Relaxed crystal structures

Ba3Dy4O9 (R32), relaxed in r2SCAN:
{"group": "R32", "cell": {"a": 6.095, "c": 25.415}, "sites": [["Ba", "3a", 0, 0, 0], ["Ba", "6c", 0, 0, 0.4171], ["Dy", "6c", 0, 0, 0.1563], ["Dy", "6c", 0, 0, 0.2819], ["O", "9d", 0.5643, 0, 0], ["O", "18f", 0.0133, 0.4443, 0.4438]]}

Dy2CdO4 (Fd-3m), relaxed in r2SCAN:
{"group": "Fd-3m", "origin": 2, "cell": {"a": 9.524}, "sites": [["Cd", "8a", 0.125, 0.125, 0.125], ["Dy", "16d", 0.5, 0.5, 0.5], ["O", "32e", 0.2619, 0.2619, 0.2619]]}

Nd2Dy4O9 (Cm), relaxed in r2SCAN:
{"group": "Cm", "cell": {"a": 14.212, "b": 3.542, "c": 8.745, "beta": 100.73}, "sites": [["Dy", "2a", 0.1351, 0.5, 0.4865], ["Dy", "2a", 0.1903, 0.5, 0.14], ["Dy", "2a", 0.4735, 0.5, 0.1824], ["Nd", "2a", 0.866, 0.5, 0.5102], ["Nd", "2a", 0.8111, 0.5, 0.8678], ["Dy", "2a", 0.537, 0.5, 0.811], ["O", "2a", 0.1286, 0, 0.2825], ["O", "2a", 0.3262, 0.5, 0.0459], ["O", "2a", 0.2856, 0.5, 0.3785], ["O", "2a", 0.4749, 0, 0.3377], ["O", "2a", 0.8779, 0, 0.7223], ["O", "2a", 0.673, 0.5, 0.9766], ["O", "2a", 0.7021, 0.5, 0.6221], ["O", "2a", 0.534, 0, 0.6599], ["O", "2a", 0.0021, 0.5, 0.0007]]}

Ra3Dy4O9 (R32), relaxed in r2SCAN:
{"group": "R32", "cell": {"a": 6.162, "c": 25.556}, "sites": [["Ra", "3a", 0, 0, 0], ["Ra", "6c", 0, 0, 0.419], ["Dy", "6c", 0, 0, 0.157], ["Dy", "6c", 0, 0, 0.2817], ["O", "9d", 0.5403, 0, 0], ["O", "18f", 0.0124, 0.4717, 0.4438]]}

NaDyO2 (C2/c), relaxed in r2SCAN:
{"group": "I2/a", "cell": {"a": 6.016, "b": 13.183, "c": 5.925, "beta": 112.71}, "sites": [["Dy", "4e", 0.25, 0.0568, 0], ["Dy", "4e", 0.25, 0.3173, 0], ["Na", "4e", 0.25, 0.5696, 0], ["Na", "4e", 0.25, 0.8058, 0], ["O", "8f", 0.4797, 0.0619, 0.7696], ["O", "8f", 0.4578, 0.3134, 0.7489]]}

La2Dy4O9 (Cm), relaxed in r2SCAN:
{"group": "Cm", "cell": {"a": 14.372, "b": 3.565, "c": 8.802, "beta": 100.97}, "sites": [["Dy", "2a", 0.1351, 0.5, 0.4857], ["Dy", "2a", 0.1903, 0.5, 0.1402], ["Dy", "2a", 0.4776, 0.5, 0.1793], ["La", "2a", 0.8669, 0.5, 0.5062], ["La", "2a", 0.8119, 0.5, 0.8684], ["Dy", "2a", 0.5398, 0.5, 0.8095], ["O", "2a", 0.1298, 0, 0.2819], ["O", "2a", 0.3278, 0.5, 0.0521], ["O", "2a", 0.2826, 0.5, 0.3798], ["O", "2a", 0.4779, 0, 0.3351], ["O", "2a", 0.882, 0, 0.7244], ["O", "2a", 0.6737, 0.5, 0.9785], ["O", "2a", 0.7002, 0.5, 0.6211], ["O", "2a", 0.537, 0, 0.6613], ["O", "2a", 0.0064, 0.5, 0.003]]}

Ba3Dy4O9 (R3), relaxed in r2SCAN:
{"group": "R3", "cell": {"a": 6.095, "c": 25.386}, "sites": [["Ba", "3a", 0, 0, 0], ["Ba", "3a", 0, 0, 0.1634], ["Ba", "3a", 0, 0, 0.5757], ["Dy", "3a", 0, 0, 0.3008], ["Dy", "3a", 0, 0, 0.4261], ["Dy", "3a", 0, 0, 0.7391], ["Dy", "3a", 0, 0, 0.8644], ["O", "9b", 0.0188, 0.5869, 0.0293], ["O", "9b", 0.0993, 0.3478, 0.472], ["O", "9b", 0.1089, 0.7729, 0.9152]]}
